Relaxed structures: Sb(0001) on SrHfO3(001) (orthorhombic perovskite structure)

The metal film is strained to fit the substrate, and the learned potential PET-MAD placed it. DFT then relaxed the substrate's upper half and the film's two nearest planes, with the rest of the film rigid.

The substrate's slab alone (24 Hf, 72 O and 24 Sr atoms), relaxed in r2SCAN+rVV10:
120
Lattice="0 8.1393 0 -17.3432 0 0 0 0 32.6178" pbc="T T F"
O -13.461 4.115 5.5
O -7.68 4.115 5.5
O -1.899 4.115 5.5
O -13.461 8.093 5.5
O -7.68 8.093 5.5
O -1.899 8.093 5.5
O -17.142 2.034 6.038
O -11.361 2.034 6.038
O -5.58 2.034 6.038
Sr -14.594 2.035 6.189
Sr -8.813 2.035 6.189
Sr -3.032 2.035 6.189
Sr -14.612 6.104 6.349
Sr -8.831 6.104 6.349
Sr -3.05 6.104 6.349
Hf -11.804 0.048 6.476
Hf -6.022 0.048 6.476
Hf -0.241 0.048 6.476
Hf -11.804 4.021 6.476
Hf -6.023 4.021 6.476
Hf -0.242 4.021 6.476
O -17.198 6.104 6.472
O -11.417 6.104 6.472
O -5.636 6.104 6.472
O -15.688 0.17 7.608
O -9.907 0.17 7.608
O -4.126 0.17 7.608
O -15.688 3.899 7.608
O -9.907 3.899 7.608
O -4.126 3.899 7.608
O -12.7 0.25 8.194
O -6.919 0.25 8.194
O -1.138 0.25 8.194
O -12.7 3.819 8.194
O -6.919 3.819 8.194
O -1.138 3.819 8.194
O -14.297 6.104 8.876
O -8.516 6.104 8.876
O -2.735 6.104 8.876
Sr -17.182 2.034 9.342
Sr -11.401 2.034 9.342
Sr -5.62 2.034 9.342
Hf -14.508 4.086 9.261
Hf -8.727 4.086 9.261
Hf -2.946 4.086 9.261
Sr -11.713 6.104 9.323
Sr -5.932 6.104 9.323
Sr -0.151 6.104 9.323
Hf -14.508 8.123 9.261
Hf -8.727 8.123 9.261
Hf -2.946 8.123 9.261
O -14.553 2.035 9.632
O -8.773 2.035 9.632
O -2.991 2.035 9.632
O -16.086 4.371 10.546
O -10.305 4.371 10.546
O -4.524 4.371 10.546
O -16.086 7.838 10.546
O -10.305 7.838 10.546
O -4.524 7.838 10.546
O -13.205 4.354 10.942
O -7.424 4.354 10.942
O -1.643 4.354 10.942
O -13.205 7.855 10.942
O -7.424 7.855 10.942
O -1.643 7.855 10.942
O -11.651 2.035 11.835
O -5.87 2.035 11.835
O -0.089 2.035 11.835
Sr -14.289 2.035 12.122
Sr -8.508 2.035 12.122
Sr -2.727 2.035 12.122
Sr -14.604 6.104 12.148
Sr -8.823 6.104 12.148
Sr -3.042 6.104 12.148
Hf -11.614 4.083 12.213
Hf -5.833 4.083 12.213
Hf -0.052 4.083 12.213
Hf -11.614 8.126 12.213
Hf -5.833 8.126 12.213
Hf -0.052 8.126 12.213
O -17.189 6.104 12.589
O -11.408 6.104 12.589
O -5.627 6.104 12.589
O -15.582 0.246 13.274
O -9.801 0.246 13.274
O -4.02 0.246 13.274
O -15.582 3.824 13.274
O -9.801 3.824 13.274
O -4.02 3.824 13.274
O -12.784 0.173 13.871
O -7.003 0.173 13.871
O -1.222 0.173 13.871
O -12.784 3.896 13.871
O -7.003 3.896 13.871
O -1.222 3.896 13.871
Hf -14.687 0.048 14.992
Hf -8.906 0.048 14.992
Hf -3.125 0.048 14.992
Hf -14.687 4.021 14.993
Hf -8.906 4.021 14.993
Hf -3.125 4.021 14.993
O -14.301 6.104 14.992
O -8.52 6.104 14.992
O -2.739 6.104 14.992
Sr -11.714 6.104 15.121
Sr -5.933 6.104 15.121
Sr -0.152 6.104 15.121
Sr -11.699 2.035 15.298
Sr -5.918 2.035 15.298
Sr -0.137 2.035 15.298
O -14.248 2.035 15.433
O -8.467 2.035 15.433
O -2.686 2.035 15.433
O -16.342 4.117 15.972
O -10.561 4.117 15.972
O -4.78 4.117 15.972
O -16.342 8.092 15.972
O -10.561 8.092 15.972
O -4.78 8.092 15.972

The strained film alone (48 Sb atoms), relaxed in r2SCAN+rVV10:
48
Lattice="0 8.1393 0 -17.3432 0 0 0 0 32.6178" pbc="T T F"
Sb -13.054 3.724 18.374
Sb -8.718 3.724 18.374
Sb -4.383 3.724 18.374
Sb -0.047 3.724 18.374
Sb -15.222 7.794 18.374
Sb -10.886 7.794 18.374
Sb -6.551 7.794 18.374
Sb -2.215 7.794 18.374
Sb -13.054 1.017 19.811
Sb -8.718 1.017 19.811
Sb -4.383 1.017 19.811
Sb -0.047 1.017 19.811
Sb -15.222 5.087 19.811
Sb -10.886 5.087 19.811
Sb -6.551 5.087 19.811
Sb -2.215 5.087 19.811
Sb -15.223 2.571 22.022
Sb -10.887 2.571 22.022
Sb -6.551 2.571 22.022
Sb -2.215 2.571 22.022
Sb -13.055 6.641 22.022
Sb -8.719 6.641 22.022
Sb -4.383 6.641 22.022
Sb -0.048 6.641 22.022
Sb -13.055 3.927 23.532
Sb -8.719 3.927 23.532
Sb -4.383 3.927 23.532
Sb -0.048 3.927 23.532
Sb -15.223 7.997 23.532
Sb -10.887 7.997 23.532
Sb -6.551 7.997 23.532
Sb -2.215 7.997 23.532
Sb -13.055 1.214 25.803
Sb -8.719 1.214 25.803
Sb -4.383 1.214 25.803
Sb -0.048 1.214 25.803
Sb -15.223 5.284 25.803
Sb -10.887 5.284 25.803
Sb -6.551 5.284 25.803
Sb -2.215 5.284 25.803
Sb -15.223 2.571 27.313
Sb -10.887 2.571 27.313
Sb -6.551 2.571 27.313
Sb -2.215 2.571 27.313
Sb -13.055 6.641 27.313
Sb -8.719 6.641 27.313
Sb -4.383 6.641 27.313
Sb -0.048 6.641 27.313
